Relaxed structures from a DFT study of cleavage through a sheet of Te on Co sites in the (0001) plane of Co (P63/mmc); 4.78 Te per nm² or 1 per 4 primitive cells of the plane, neutral cell, cut between atomic planes 1.98 Å apart

They can include metastable forms, forms that only their symmetry keeps from distorting, and reference structures, such as a clean host or a free molecule. Many lattices were held, and may come from another functional. Learned potentials proposed many of the starting structures, and made any amorphous part.

A slab (31 Co and 1 Te atoms, net moment 50.1 μB), relaxed in PBEsol with the first 8 atoms held:
32
Lattice="4.9146 0 0 2.4573 4.2562 0 0 0 26.4" pbc="T T F"
Co 1.228 0.709 12.203
Co 3.685 0.709 12.203
Co 2.456 2.837 12.203
Co 4.914 2.837 12.203
Co 2.456 1.418 14.188
Co 4.914 1.418 14.188
Co 3.685 3.546 14.188
Co 6.142 3.546 14.188
Co 2.457 1.418 6.285
Co 4.913 1.418 6.285
Co 3.685 3.546 6.286
Co 6.142 3.547 6.285
Co 1.228 0.709 8.217
Co 3.685 0.709 8.22
Co 2.456 2.837 8.217
Co 4.914 2.837 8.217
Co 2.457 1.418 10.231
Co 4.912 1.418 10.231
Co 3.685 3.546 10.229
Co 6.142 3.548 10.231
Co 3.685 0.709 16.145
Co 1.228 0.717 16.184
Co 2.449 2.833 16.184
Co 4.921 2.833 16.184
Co 2.474 1.408 18.155
Co 4.896 1.408 18.155
Co 3.685 3.546 18.156
Co 6.142 3.567 18.155
Co 1.228 0.714 20.093
Co 2.452 2.835 20.093
Co 4.918 2.835 20.093
Te 3.685 0.709 21.121

A periodic cell of the crystal with a sheet of the guest (Co31Te, net moment 46.5 μB), relaxed in PBEsol with its height free:
{"group": "P-6m2", "cell": {"a": 4.915, "c": 16.092}, "sites": [["Co", "1c", "1/3", "2/3", 0], ["Co", "2h", "1/3", "2/3", 0.2471], ["Co", "2i", "2/3", "1/3", 0.1233], ["Co", "2i", "2/3", "1/3", 0.3729], ["Co", "3j", 0.3331, 0.1666, 0], ["Co", "3k", 0.3344, 0.1672, 0.5], ["Co", "6n", 0.1634, 0.3268, 0.3674], ["Co", "6n", 0.1664, 0.3329, 0.123], ["Co", "6n", 0.334, 0.167, 0.2466], ["Te", "1d", "1/3", "2/3", 0.5]]}
